Relaxed structures from a DFT study of C at the coincidence interface of Cu(111) with Ti-terminated TiN(111)

They can include metastable forms and reference structures, such as a clean host or a free molecule. Learned potentials proposed many of the starting structures, and made any amorphous part.

A periodic cell (CCu84N27Ti36), relaxed in r2SCAN with the first 30 atoms held:
148
Lattice="7.5849 4.3791 0 -7.5849 4.3791 0 0 0 24.2582" pbc="T T T"
N 0.834 1.48 19.421
N -1.695 2.94 19.379
N 3.362 2.94 19.379
N -4.223 4.399 19.422
N 0.834 4.399 19.422
N 5.89 4.399 19.422
N -1.695 5.859 19.421
N 3.362 5.859 19.421
N 0.834 7.319 19.379
Ti -2.522 1.507 20.564
Ti 2.535 1.507 20.564
Ti -0.041 2.94 20.564
Ti 5.016 2.94 20.564
Ti -2.522 4.372 20.564
Ti 2.535 4.372 20.564
Ti 0.006 5.886 20.564
Ti 2.488 7.319 20.564
Ti 0.006 8.751 20.564
Cu -0.501 0.865 22.843
Cu -4.088 2.943 22.843
Cu -1.695 2.94 22.771
Cu 0.969 2.943 22.843
Cu 3.362 2.94 22.771
Cu -5.552 5.01 22.843
Cu -0.495 5.01 22.843
Cu 4.561 5.01 22.843
Cu -3.029 5.244 22.843
Cu 2.027 5.244 22.843
Cu -1.56 7.322 22.843
Cu 0.834 7.319 22.771
Cu -2.934 2.187 0.646
Cu -0.419 2.238 0.648
Cu 2.122 2.186 0.646
Cu -6.78 4.39 0.646
Cu -1.724 4.39 0.646
Cu 0.835 4.399 0.649
Cu 3.334 4.392 0.648
Cu 5.892 4.399 0.65
Cu -2.949 6.619 0.646
Cu -0.408 6.565 0.647
Cu 2.108 6.619 0.646
Cu -4.221 4.399 0.654
Cu -1.685 1.478 2.705
Cu 0.839 1.475 2.7
Cu -5.487 3.672 2.707
Cu -2.96 3.663 2.708
Cu -0.43 3.672 2.702
Cu 2.097 3.663 2.702
Cu 4.626 3.675 2.705
Cu -4.215 5.859 2.707
Cu -1.695 5.855 2.7
Cu 0.841 5.858 2.702
Cu 3.366 5.86 2.699
Cu -0.434 8.042 2.706
Cu -0.423 0.746 4.762
Cu -4.219 2.941 4.767
Cu -1.687 2.939 4.758
Cu 0.837 2.936 4.753
Cu 3.365 2.942 4.758
Cu -5.478 5.126 4.766
Cu -2.958 5.126 4.767
Cu -0.426 5.129 4.752
Cu 2.104 5.129 4.752
Cu 4.633 5.132 4.761
Cu -1.695 7.316 4.762
Cu 0.835 7.316 4.758
Cu -2.946 2.223 6.819
Cu -0.42 2.2 6.812
Cu 2.101 2.213 6.81
Cu -6.735 4.386 6.818
Cu -1.681 4.4 6.81
Cu 0.841 4.398 6.805
Cu 3.375 4.406 6.812
Cu 5.897 4.398 6.824
Cu -2.967 6.586 6.819
Cu -0.433 6.59 6.812
Cu 2.103 6.582 6.811
Cu -4.216 4.398 6.85
Cu 0.846 1.444 8.859
Cu -1.704 1.486 8.876
Cu -5.465 3.615 8.9
Cu -0.411 3.632 8.858
Cu 4.637 3.648 8.877
Cu -2.913 3.706 8.901
Cu 2.129 3.696 8.857
Cu -4.267 5.872 8.899
Cu -1.718 5.871 8.858
Cu 0.806 5.865 8.858
Cu 3.397 5.877 8.86
Cu -0.408 8.058 8.877
Cu 0.989 2.815 10.877
Cu -0.603 5.061 10.874
Cu 2.14 5.316 10.877
Cu -0.484 0.829 10.954
Cu -1.694 2.904 11.032
Cu 3.403 2.948 11.032
Cu -4.068 2.961 10.979
Cu -5.529 4.989 10.975
Cu 4.6 5.03 10.953
Cu -3.043 5.243 10.976
Cu -1.583 7.332 10.956
Cu 0.818 7.34 11.033
C 0.839 4.398 11.986
Ti -2.516 1.506 13.264
Ti 2.549 1.48 13.276
Ti 5.017 2.939 13.264
Ti -5.078 2.958 13.278
Ti -0.025 2.979 13.255
Ti -2.546 4.37 13.276
Ti 2.495 4.357 13.256
Ti 0.042 5.851 13.255
Ti 0.009 8.744 13.264
N -0.85 1.459 14.419
N -3.385 2.931 14.428
N 1.668 2.93 14.436
N -5.908 4.406 14.427
N -0.85 4.41 14.435
N 4.223 4.406 14.418
N 1.69 5.85 14.436
N -3.369 5.853 14.427
N -0.865 7.325 14.418
Ti 0.832 1.473 15.644
Ti 5.893 4.397 15.645
Ti -1.695 5.864 15.644
Ti 3.372 5.856 15.644
Ti -1.696 2.933 15.654
Ti 3.371 2.938 15.654
Ti -4.22 4.397 15.652
Ti 0.836 4.397 15.664
Ti 0.832 7.323 15.654
N -0.009 0.019 16.917
N -2.535 1.479 16.917
N 2.519 1.481 16.916
N -5.066 2.936 16.916
N -0.01 2.936 16.919
N 5.049 2.939 16.917
N -2.534 4.398 16.916
N 2.523 4.398 16.919
N -0.009 5.86 16.919
Ti -0.849 1.475 18.186
Ti -3.385 2.939 18.186
Ti 1.671 2.938 18.188
Ti -5.906 4.403 18.186
Ti -0.849 4.403 18.187
Ti 4.207 4.403 18.186
Ti -3.377 5.854 18.185
Ti 1.679 5.854 18.188
Ti -0.857 7.318 18.187

A periodic cell (CCu84N27Ti36), relaxed in r2SCAN with the first 30 atoms held:
148
Lattice="7.5849 4.3791 0 -7.5849 4.3791 0 0 0 24.2582" pbc="T T T"
N 0.834 1.48 19.421
N -1.695 2.94 19.379
N 3.362 2.94 19.379
N -4.223 4.399 19.422
N 0.834 4.399 19.422
N 5.89 4.399 19.422
N -1.695 5.859 19.421
N 3.362 5.859 19.421
N 0.834 7.319 19.379
Ti -2.522 1.507 20.564
Ti 2.535 1.507 20.564
Ti -0.041 2.94 20.564
Ti 5.016 2.94 20.564
Ti -2.522 4.372 20.564
Ti 2.535 4.372 20.564
Ti 0.006 5.886 20.564
Ti 2.488 7.319 20.564
Ti 0.006 8.751 20.564
Cu -0.501 0.865 22.843
Cu -4.088 2.943 22.843
Cu -1.695 2.94 22.771
Cu 0.969 2.943 22.843
Cu 3.362 2.94 22.771
Cu -5.552 5.01 22.843
Cu -0.495 5.01 22.843
Cu 4.561 5.01 22.843
Cu -3.029 5.244 22.843
Cu 2.027 5.244 22.843
Cu -1.56 7.322 22.843
Cu 0.834 7.319 22.771
Cu -2.935 2.186 0.645
Cu -0.42 2.24 0.645
Cu 2.123 2.186 0.645
Cu -6.78 4.39 0.646
Cu -4.221 4.399 0.65
Cu -1.724 4.39 0.648
Cu 3.334 4.391 0.646
Cu -2.948 6.619 0.647
Cu -0.405 6.565 0.647
Cu 2.108 6.617 0.646
Cu 0.835 4.399 0.65
Cu 5.892 4.399 0.65
Cu -1.686 1.48 2.703
Cu 0.837 1.477 2.695
Cu -5.487 3.672 2.704
Cu -2.961 3.662 2.708
Cu -0.429 3.673 2.704
Cu 2.098 3.663 2.703
Cu 4.627 3.674 2.707
Cu -4.214 5.857 2.703
Cu -1.691 5.856 2.699
Cu 0.843 5.857 2.708
Cu 3.365 5.856 2.697
Cu -0.432 8.042 2.704
Cu -0.424 0.749 4.755
Cu -4.223 2.935 4.76
Cu -1.689 2.941 4.758
Cu 0.838 2.937 4.756
Cu 3.369 2.937 4.759
Cu -5.482 5.129 4.755
Cu -2.954 5.127 4.76
Cu -0.424 5.127 4.76
Cu 2.107 5.124 4.76
Cu 4.633 5.133 4.759
Cu -1.689 7.317 4.761
Cu 0.836 7.317 4.759
Cu -2.959 2.222 6.813
Cu -0.427 2.205 6.811
Cu 2.105 2.213 6.812
Cu -6.739 4.396 6.811
Cu -4.219 4.399 6.818
Cu -1.685 4.399 6.817
Cu 0.842 4.393 6.817
Cu 3.386 4.398 6.814
Cu 5.902 4.399 6.817
Cu -2.95 6.585 6.818
Cu -0.424 6.587 6.818
Cu 2.098 6.573 6.814
Cu -1.738 1.494 8.861
Cu 0.843 1.478 8.86
Cu -5.467 3.616 8.863
Cu -0.423 3.641 8.868
Cu 4.657 3.641 8.886
Cu -2.939 3.7 8.886
Cu 2.145 3.704 8.863
Cu -4.234 5.872 8.869
Cu -1.685 5.857 8.873
Cu 0.81 5.852 8.886
Cu 3.371 5.858 8.866
Cu -0.401 8.057 8.868
Cu -0.592 0.81 10.88
Cu 0.982 3.053 10.884
Cu -5.446 4.95 10.882
Cu -4.074 2.91 10.969
Cu 3.398 2.939 11.028
Cu -1.7 2.96 11.027
Cu -0.492 5.037 10.955
Cu 4.542 5.019 10.965
Cu -2.986 5.235 10.957
Cu 2.064 5.264 10.966
Cu -1.573 7.296 10.958
Cu 0.83 7.292 11.027
C 0.841 1.477 11.997
Ti -2.548 1.503 13.274
Ti 2.494 1.515 13.26
Ti -0.025 2.894 13.259
Ti 5.017 2.932 13.264
Ti -7.544 4.401 13.258
Ti -2.513 4.369 13.264
Ti 2.55 4.394 13.275
Ti 0.006 5.89 13.262
Ti 2.507 7.293 13.275
N -0.851 1.464 14.436
N -3.384 2.944 14.427
N 1.668 2.945 14.438
N -5.894 4.403 14.437
N -0.849 4.416 14.418
N 4.216 4.399 14.426
N -3.361 5.847 14.421
N 1.676 5.848 14.426
N -0.866 7.308 14.42
Ti -4.213 4.399 15.644
Ti 0.83 4.404 15.644
Ti 5.89 4.392 15.644
Ti -1.691 5.857 15.646
Ti 0.836 1.478 15.667
Ti -1.696 2.944 15.654
Ti 3.372 2.939 15.654
Ti 3.364 5.857 15.651
Ti 0.833 7.311 15.654
N -0.009 0.016 16.92
N -2.533 1.479 16.916
N 2.524 1.479 16.92
N -5.066 2.941 16.916
N -0.01 2.941 16.92
N 5.049 2.938 16.917
N -2.536 4.398 16.917
N 2.519 4.396 16.916
N -0.008 5.858 16.917
Ti -0.85 1.474 18.188
Ti -3.385 2.939 18.186
Ti 1.671 2.939 18.187
Ti -5.906 4.403 18.188
Ti -0.849 4.403 18.187
Ti 4.207 4.403 18.186
Ti -3.378 5.854 18.186
Ti 1.679 5.854 18.186
Ti -0.856 7.318 18.186

A periodic cell (CCu84N27Ti36), relaxed in r2SCAN with the first 30 atoms held:
148
Lattice="7.5849 4.3791 0 -7.5849 4.3791 0 0 0 24.2582" pbc="T T T"
N 0.834 1.48 19.421
N -1.695 2.94 19.379
N 3.362 2.94 19.379
N -4.223 4.399 19.422
N 0.834 4.399 19.422
N 5.89 4.399 19.422
N -1.695 5.859 19.421
N 3.362 5.859 19.421
N 0.834 7.319 19.379
Ti -2.522 1.507 20.564
Ti 2.535 1.507 20.564
Ti -0.041 2.94 20.564
Ti 5.016 2.94 20.564
Ti -2.522 4.372 20.564
Ti 2.535 4.372 20.564
Ti 0.006 5.886 20.564
Ti 2.488 7.319 20.564
Ti 0.006 8.751 20.564
Cu -0.501 0.865 22.843
Cu -4.088 2.943 22.843
Cu -1.695 2.94 22.771
Cu 0.969 2.943 22.843
Cu 3.362 2.94 22.771
Cu -5.552 5.01 22.843
Cu -0.495 5.01 22.843
Cu 4.561 5.01 22.843
Cu -3.029 5.244 22.843
Cu 2.027 5.244 22.843
Cu -1.56 7.322 22.843
Cu 0.834 7.319 22.771
Cu -2.861 2.192 0.64
Cu -0.346 2.243 0.644
Cu 2.197 2.192 0.64
Cu -6.706 4.396 0.649
Cu -4.148 4.403 0.647
Cu 0.907 4.402 0.649
Cu -2.872 6.623 0.643
Cu -0.331 6.572 0.639
Cu 2.183 6.62 0.645
Cu -1.65 4.395 0.654
Cu 3.405 4.394 0.651
Cu 5.965 4.405 0.651
Cu -1.549 1.492 2.705
Cu 0.976 1.488 2.693
Cu -5.346 3.68 2.699
Cu -2.823 3.671 2.705
Cu -0.292 3.68 2.707
Cu 2.234 3.67 2.706
Cu 4.766 3.685 2.703
Cu -4.073 5.867 2.697
Cu -1.551 5.867 2.696
Cu 0.979 5.864 2.704
Cu 3.503 5.864 2.697
Cu -0.291 8.053 2.697
Cu -5.277 5.143 4.746
Cu -1.479 7.338 4.746
Cu 1.044 7.331 4.746
Cu -0.222 0.764 4.752
Cu -4.016 2.947 4.757
Cu 1.039 2.949 4.761
Cu -1.487 2.957 4.767
Cu 3.574 2.953 4.752
Cu -2.746 5.139 4.755
Cu -0.225 5.139 4.765
Cu 2.304 5.134 4.76
Cu 4.834 5.146 4.763
Cu -2.687 2.242 6.826
Cu -0.159 2.221 6.815
Cu 2.379 2.232 6.801
Cu -6.475 4.416 6.799
Cu -3.949 4.417 6.8
Cu -1.421 4.416 6.847
Cu 1.1 4.405 6.828
Cu 3.64 4.412 6.821
Cu 6.164 4.426 6.817
Cu -2.658 6.612 6.784
Cu -0.148 6.612 6.801
Cu 2.369 6.59 6.801
Cu -5.156 3.643 8.826
Cu -3.834 5.922 8.799
Cu -1.389 1.524 8.88
Cu 1.202 1.502 8.851
Cu -0.103 3.635 8.896
Cu -2.647 3.734 8.924
Cu 2.437 3.7 8.888
Cu 4.971 3.667 8.872
Cu -1.306 5.897 8.874
Cu 1.159 5.871 8.864
Cu 3.71 5.882 8.865
Cu -0.102 8.094 8.862
Cu -4.828 5.073 10.756
Cu -0.102 0.927 10.897
Cu 0.011 5.016 10.942
Cu 5.001 5.033 10.926
Cu 2.495 5.258 10.934
Cu -3.749 2.899 11.021
Cu -1.378 2.989 11.044
Cu 1.306 2.959 10.999
Cu 3.705 2.98 11.03
Cu -2.452 5.303 10.959
Cu 1.146 7.28 10.952
Cu -1.252 7.367 11.011
C -6.183 4.563 11.943
Ti -2.572 1.52 13.255
Ti 2.46 1.463 13.25
Ti -0.042 2.934 13.271
Ti 5.017 2.918 13.273
Ti -5.124 2.993 13.261
Ti -2.567 4.361 13.271
Ti 2.48 4.357 13.251
Ti 7.548 4.359 13.31
Ti -0.054 5.883 13.273
N -0.881 1.48 14.421
N -3.417 2.939 14.439
N 1.639 2.931 14.435
N -0.877 4.398 14.411
N 4.178 4.399 14.396
N -3.405 5.838 14.416
N 1.65 5.858 14.398
N -5.937 4.398 14.541
N -0.894 7.289 14.463
Ti -1.716 2.932 15.648
Ti 3.338 2.932 15.634
Ti 0.816 4.401 15.638
Ti 5.865 4.397 15.64
Ti 3.333 5.853 15.626
Ti 0.804 1.489 15.667
Ti -4.229 4.396 15.663
Ti -1.724 5.846 15.652
Ti 0.804 7.294 15.674
N -0.029 0.017 16.925
N -2.555 1.476 16.913
N 2.507 1.48 16.922
N -5.079 2.933 16.921
N -0.026 2.94 16.921
N 5.03 2.936 16.916
N -2.553 4.393 16.925
N 2.506 4.396 16.911
N -0.024 5.852 16.924
Ti -0.858 1.473 18.194
Ti -3.391 2.935 18.187
Ti 1.666 2.94 18.187
Ti -5.913 4.402 18.189
Ti -0.856 4.401 18.184
Ti 4.199 4.401 18.183
Ti -3.386 5.855 18.192
Ti 1.674 5.851 18.191
Ti -0.865 7.317 18.191

A periodic cell (CCu83N27Ti36), relaxed in r2SCAN with the first 30 atoms held:
147
Lattice="7.5849 4.3791 0 -7.5849 4.3791 0 0 0 24.2582" pbc="T T T"
N 0.834 1.48 19.421
N -1.695 2.94 19.379
N 3.362 2.94 19.379
N -4.223 4.399 19.422
N 0.834 4.399 19.422
N 5.89 4.399 19.422
N -1.695 5.859 19.421
N 3.362 5.859 19.421
N 0.834 7.319 19.379
Ti -2.522 1.507 20.564
Ti 2.535 1.507 20.564
Ti -0.041 2.94 20.564
Ti 5.016 2.94 20.564
Ti -2.522 4.372 20.564
Ti 2.535 4.372 20.564
Ti 0.006 5.886 20.564
Ti 2.488 7.319 20.564
Ti 0.006 8.751 20.564
Cu -0.501 0.865 22.843
Cu -4.088 2.943 22.843
Cu -1.695 2.94 22.771
Cu 0.969 2.943 22.843
Cu 3.362 2.94 22.771
Cu -5.552 5.01 22.843
Cu -0.495 5.01 22.843
Cu 4.561 5.01 22.843
Cu -3.029 5.244 22.843
Cu 2.027 5.244 22.843
Cu -1.56 7.322 22.843
Cu 0.834 7.319 22.771
Cu -2.933 2.184 0.655
Cu -0.419 2.239 0.655
Cu 2.121 2.187 0.655
Cu -6.777 4.389 0.661
Cu -4.223 4.397 0.66
Cu -1.723 4.389 0.655
Cu 0.837 4.401 0.661
Cu 3.337 4.39 0.656
Cu 5.895 4.396 0.66
Cu -2.947 6.615 0.656
Cu -0.406 6.566 0.66
Cu 2.108 6.616 0.661
Cu -1.68 1.474 2.719
Cu 0.837 1.478 2.719
Cu -5.489 3.669 2.736
Cu -2.964 3.658 2.72
Cu -0.428 3.677 2.719
Cu 2.1 3.668 2.721
Cu 4.633 3.666 2.72
Cu -4.22 5.855 2.72
Cu -1.692 5.852 2.718
Cu 0.844 5.86 2.735
Cu 3.369 5.854 2.719
Cu -0.427 8.038 2.736
Cu -0.413 0.738 4.796
Cu -4.228 2.929 4.798
Cu -1.689 2.936 4.762
Cu 0.84 2.949 4.774
Cu 3.368 2.937 4.772
Cu -5.491 5.125 4.795
Cu -2.964 5.118 4.775
Cu -0.422 5.137 4.796
Cu 2.11 5.135 4.795
Cu 4.646 5.118 4.773
Cu -1.683 7.304 4.795
Cu 0.84 7.315 4.83
Cu -2.95 2.207 6.813
Cu -0.421 2.205 6.813
Cu 2.096 2.224 6.827
Cu -1.683 4.396 6.812
Cu 3.394 4.398 6.827
Cu -2.958 6.566 6.827
Cu -6.729 4.388 6.925
Cu -4.237 4.388 6.855
Cu 0.85 4.42 6.854
Cu 5.919 4.377 6.854
Cu -0.42 6.599 6.924
Cu 2.094 6.579 6.925
Cu -1.725 1.479 8.846
Cu -0.401 3.629 8.847
Cu -2.925 3.7 8.849
Cu 0.822 1.527 8.899
Cu 4.665 3.587 8.878
Cu 2.161 3.73 8.879
Cu -1.717 5.81 8.899
Cu 3.428 5.848 8.9
Cu -4.295 5.87 8.877
Cu -5.419 3.615 9.08
Cu 0.773 5.832 9.078
Cu -0.406 8.119 9.078
Cu -0.631 1.559 11.007
Cu -3.413 2.716 11.01
Cu 3.369 2.939 11.048
Cu 1.075 3.323 10.992
Cu -1.023 4.535 11.007
Cu 4.855 4.731 10.99
Cu -3.402 5.139 10.991
Cu -5.874 5.164 11.019
Cu 2.339 5.446 11.02
Cu -1.523 6.952 11.02
Cu 0.842 7.315 11.117
C -1.689 2.933 11.926
Ti -5.088 2.951 13.214
Ti 0.021 5.871 13.213
Ti -0.005 8.744 13.212
Ti -2.505 1.513 13.272
Ti 2.535 1.5 13.264
Ti -0.052 2.943 13.273
Ti 5.026 2.935 13.263
Ti -2.517 4.352 13.271
Ti 2.537 4.375 13.265
N -0.844 1.47 14.431
N -3.386 2.935 14.431
N 1.685 2.936 14.424
N -5.911 4.405 14.395
N -0.846 4.405 14.431
N 4.204 4.392 14.424
N -3.379 5.861 14.423
N 1.689 5.856 14.396
N -0.854 7.308 14.395
Ti 0.838 1.473 15.635
Ti -4.225 4.397 15.638
Ti 0.839 4.402 15.637
Ti 5.897 4.392 15.638
Ti -1.689 5.861 15.634
Ti 3.36 5.858 15.636
Ti 0.836 7.317 15.62
Ti -1.692 2.938 15.669
Ti 3.365 2.937 15.652
N -0.007 0.017 16.907
N -2.537 1.475 16.914
N 2.52 1.478 16.912
N -5.067 2.939 16.907
N -0.004 2.939 16.914
N 5.05 2.937 16.913
N -2.538 4.401 16.914
N 2.52 4.399 16.912
N -0.006 5.859 16.906
Ti -0.849 1.474 18.186
Ti -3.386 2.938 18.185
Ti 1.671 2.938 18.184
Ti -5.907 4.402 18.18
Ti -0.849 4.404 18.185
Ti 4.208 4.404 18.185
Ti -3.377 5.853 18.185
Ti 1.679 5.855 18.181
Ti -0.855 7.318 18.18

A periodic cell (CCu83N27Ti36), relaxed in r2SCAN with the first 30 atoms held:
147
Lattice="7.5849 4.3791 0 -7.5849 4.3791 0 0 0 24.2582" pbc="T T T"
N 0.834 1.48 19.421
N -1.695 2.94 19.379
N 3.362 2.94 19.379
N -4.223 4.399 19.422
N 0.834 4.399 19.422
N 5.89 4.399 19.422
N -1.695 5.859 19.421
N 3.362 5.859 19.421
N 0.834 7.319 19.379
Ti -2.522 1.507 20.564
Ti 2.535 1.507 20.564
Ti -0.041 2.94 20.564
Ti 5.016 2.94 20.564
Ti -2.522 4.372 20.564
Ti 2.535 4.372 20.564
Ti 0.006 5.886 20.564
Ti 2.488 7.319 20.564
Ti 0.006 8.751 20.564
Cu -0.501 0.865 22.843
Cu -4.088 2.943 22.843
Cu -1.695 2.94 22.771
Cu 0.969 2.943 22.843
Cu 3.362 2.94 22.771
Cu -5.552 5.01 22.843
Cu -0.495 5.01 22.843
Cu 4.561 5.01 22.843
Cu -3.029 5.244 22.843
Cu 2.027 5.244 22.843
Cu -1.56 7.322 22.843
Cu 0.834 7.319 22.771
Cu -6.84 4.384 0.65
Cu -3 2.176 0.659
Cu -0.484 2.233 0.659
Cu 2.057 2.179 0.66
Cu -4.282 4.39 0.66
Cu -1.783 4.381 0.651
Cu 0.775 4.391 0.662
Cu 3.272 4.382 0.65
Cu 5.833 4.391 0.659
Cu -3.011 6.609 0.657
Cu -0.471 6.558 0.663
Cu 2.043 6.61 0.657
Cu -1.803 1.464 2.726
Cu 0.72 1.466 2.716
Cu -3.076 3.645 2.721
Cu -5.606 3.659 2.721
Cu -0.547 3.66 2.729
Cu 1.981 3.651 2.726
Cu 4.512 3.658 2.717
Cu -4.329 5.842 2.719
Cu -1.806 5.838 2.72
Cu 0.724 5.842 2.73
Cu 3.244 5.839 2.714
Cu -0.544 8.032 2.723
Cu -0.591 0.735 4.787
Cu -4.394 2.913 4.778
Cu -1.863 2.919 4.79
Cu 0.667 2.924 4.792
Cu 3.2 2.916 4.776
Cu -5.648 5.109 4.778
Cu -3.12 5.101 4.78
Cu -0.591 5.108 4.806
Cu 1.93 5.108 4.8
Cu 4.459 5.106 4.778
Cu -1.855 7.296 4.778
Cu 0.666 7.297 4.787
Cu -3.19 2.175 6.841
Cu 1.882 2.18 6.837
Cu -6.953 4.375 6.835
Cu -4.432 4.364 6.841
Cu 3.152 4.361 6.841
Cu 5.686 4.379 6.837
Cu -3.167 6.555 6.83
Cu -0.655 2.199 6.859
Cu -1.904 4.37 6.859
Cu 0.622 4.374 6.893
Cu -0.647 6.569 6.868
Cu 1.87 6.57 6.868
Cu -1.992 1.465 8.909
Cu 0.529 1.462 8.883
Cu -3.202 3.626 8.9
Cu 1.852 3.592 8.914
Cu 4.411 3.633 8.878
Cu -5.74 3.667 8.942
Cu -4.5 5.817 8.876
Cu -1.983 5.813 8.916
Cu 3.049 5.776 8.898
Cu -0.638 8.049 8.898
Cu -0.678 3.634 8.984
Cu 0.536 5.833 8.966
Cu -4.486 2.804 10.893
Cu 3.303 2.874 10.949
Cu -1.817 7.287 10.917
Cu -0.86 0.772 10.993
Cu 1.51 4.839 11.026
Cu -3.428 5.035 11
Cu -0.933 5.049 11.04
Cu 4.231 5.043 11.004
Cu -5.991 5.262 11.013
Cu -2.038 2.893 11.058
Cu 0.64 7.282 11.081
C 1.646 2.892 11.827
Ti 0.055 2.939 13.082
Ti -2.489 1.478 13.262
Ti 2.545 1.533 13.278
Ti -5.078 2.947 13.26
Ti 5.051 2.937 13.282
Ti 2.554 4.341 13.27
Ti -7.565 4.383 13.27
Ti -2.483 4.394 13.265
Ti 0.022 5.865 13.275
N -0.816 1.476 14.405
N -3.358 2.937 14.395
N -5.888 4.409 14.419
N -0.815 4.4 14.411
N 4.237 4.399 14.43
N 1.703 5.849 14.412
N -3.346 5.857 14.428
N -0.836 7.317 14.417
N 1.687 2.94 14.503
Ti 0.842 1.472 15.64
Ti -1.661 2.939 15.615
Ti -4.2 4.402 15.631
Ti 0.845 4.406 15.641
Ti 5.906 4.394 15.644
Ti -1.679 5.864 15.646
Ti 3.383 5.856 15.631
Ti 0.857 7.318 15.645
Ti 3.402 2.939 15.668
N 0.004 0.02 16.916
N -2.521 1.484 16.907
N 2.531 1.477 16.916
N -5.051 2.939 16.909
N 0.001 2.94 16.911
N 5.062 2.939 16.923
N -2.522 4.394 16.908
N 2.531 4.401 16.916
N 0.005 5.857 16.916
Ti -0.845 1.477 18.184
Ti -3.379 2.939 18.18
Ti 1.675 2.939 18.183
Ti -5.9 4.402 18.186
Ti -0.845 4.401 18.184
Ti 4.213 4.404 18.188
Ti -3.373 5.853 18.189
Ti 1.685 5.855 18.187
Ti -0.851 7.318 18.181

A slab (CCu84N27Ti36, net moment 2.8 μB), relaxed in r2SCAN with the first 30 atoms held:
148
Lattice="7.5849 4.3791 0 -7.5849 4.3791 0 0 0 34.93" pbc="T T F"
N -1.696 2.94 12.618
N 3.361 2.94 12.618
N 0.833 7.319 12.618
N 0.833 1.48 12.66
N -4.224 4.399 12.66
N 0.833 4.399 12.66
N 5.889 4.399 12.66
N -1.696 5.859 12.66
N 3.361 5.859 12.66
Ti -2.523 1.507 13.802
Ti 2.534 1.507 13.802
Ti -0.041 2.94 13.802
Ti 5.015 2.94 13.802
Ti -2.523 4.372 13.802
Ti 2.534 4.372 13.802
Ti 0.006 5.886 13.802
Ti 2.487 7.319 13.802
Ti 0.006 8.751 13.802
Cu -1.696 2.94 16.009
Cu 3.361 2.94 16.009
Cu 0.833 7.319 16.009
Cu -0.502 0.866 16.082
Cu -4.089 2.943 16.082
Cu 0.968 2.943 16.082
Cu -5.553 5.011 16.082
Cu -0.496 5.011 16.082
Cu 4.561 5.011 16.082
Cu -3.03 5.244 16.082
Cu 2.026 5.245 16.082
Cu -1.56 7.322 16.082
C 0.832 4.398 5.289
Ti 0.021 2.993 6.422
Ti 2.455 4.398 6.422
Ti 0.021 5.803 6.423
Ti -0.003 0.019 6.517
Ti -2.542 1.485 6.516
Ti 2.522 1.472 6.508
Ti -5.064 2.945 6.508
Ti 5.043 2.932 6.516
Ti -2.546 4.398 6.508
N -0.86 1.468 7.645
N 4.216 4.398 7.644
N -0.86 7.329 7.645
N -3.382 2.94 7.66
N 1.674 2.941 7.658
N -5.908 4.398 7.66
N -0.85 4.398 7.659
N -3.382 5.856 7.66
N 1.674 5.855 7.658
Ti 0.821 1.476 8.874
Ti -1.693 2.927 8.878
Ti 3.369 2.947 8.878
Ti -4.224 4.399 8.889
Ti 0.833 4.398 8.885
Ti 5.889 4.399 8.884
Ti 3.369 5.85 8.874
Ti -1.693 5.869 8.874
Ti 0.821 7.321 8.878
N 2.516 1.483 10.145
N -5.069 2.935 10.146
N -2.534 4.398 10.146
N 2.52 4.398 10.15
N -0.011 5.861 10.15
N -0.009 0.019 10.15
N -2.539 1.481 10.15
N -0.012 2.938 10.15
N 5.045 2.938 10.15
Ti -0.85 1.477 11.423
Ti -3.386 2.939 11.422
Ti 1.67 2.94 11.42
Ti -5.908 4.404 11.423
Ti -0.85 4.404 11.42
Ti 4.205 4.404 11.422
Ti -3.379 5.855 11.423
Ti 1.677 5.855 11.421
Ti -0.858 7.318 11.422
Cu -2.935 2.189 18.154
Cu -0.42 2.24 18.154
Cu 2.121 2.189 18.154
Cu -6.778 4.392 18.155
Cu -4.221 4.401 18.158
Cu -1.722 4.393 18.155
Cu 0.836 4.401 18.159
Cu 3.335 4.393 18.155
Cu 5.892 4.401 18.158
Cu -2.948 6.62 18.154
Cu -0.407 6.569 18.154
Cu 2.108 6.62 18.154
Cu -1.686 1.482 20.222
Cu 0.837 1.48 20.215
Cu -5.486 3.675 20.223
Cu -2.96 3.666 20.223
Cu -0.43 3.675 20.223
Cu 2.096 3.666 20.223
Cu 4.627 3.675 20.222
Cu -4.215 5.861 20.222
Cu -1.691 5.859 20.215
Cu 0.842 5.861 20.222
Cu 3.365 5.859 20.215
Cu -0.432 8.045 20.223
Cu -0.427 0.751 22.286
Cu -4.221 2.94 22.286
Cu -1.692 2.941 22.286
Cu 0.836 2.94 22.286
Cu 3.364 2.941 22.286
Cu -5.485 5.131 22.286
Cu -2.955 5.13 22.286
Cu -0.428 5.131 22.286
Cu 2.102 5.13 22.286
Cu 4.628 5.131 22.286
Cu -1.693 7.319 22.286
Cu 0.836 7.32 22.286
Cu -2.953 2.212 24.352
Cu -0.425 2.212 24.352
Cu 2.103 2.212 24.352
Cu -6.746 4.401 24.352
Cu -4.218 4.402 24.351
Cu -1.689 4.401 24.352
Cu 0.839 4.402 24.351
Cu 3.367 4.401 24.352
Cu 5.895 4.402 24.351
Cu -2.953 6.591 24.352
Cu -0.425 6.591 24.352
Cu 2.103 6.591 24.352
Cu -1.686 1.484 26.412
Cu 0.843 1.484 26.411
Cu -5.478 3.673 26.411
Cu -2.95 3.674 26.411
Cu -0.422 3.673 26.411
Cu 2.106 3.674 26.411
Cu 4.635 3.673 26.411
Cu -4.214 5.863 26.412
Cu -1.686 5.863 26.411
Cu 0.842 5.863 26.411
Cu 3.371 5.863 26.411
Cu -0.422 8.053 26.411
Cu -0.422 0.754 28.453
Cu -4.215 2.943 28.453
Cu -1.686 2.944 28.453
Cu 0.842 2.943 28.453
Cu 3.37 2.943 28.453
Cu -5.479 5.133 28.453
Cu -2.95 5.133 28.453
Cu -0.422 5.133 28.453
Cu 2.106 5.133 28.453
Cu 4.635 5.133 28.453
Cu -1.687 7.322 28.452
Cu 0.842 7.323 28.453
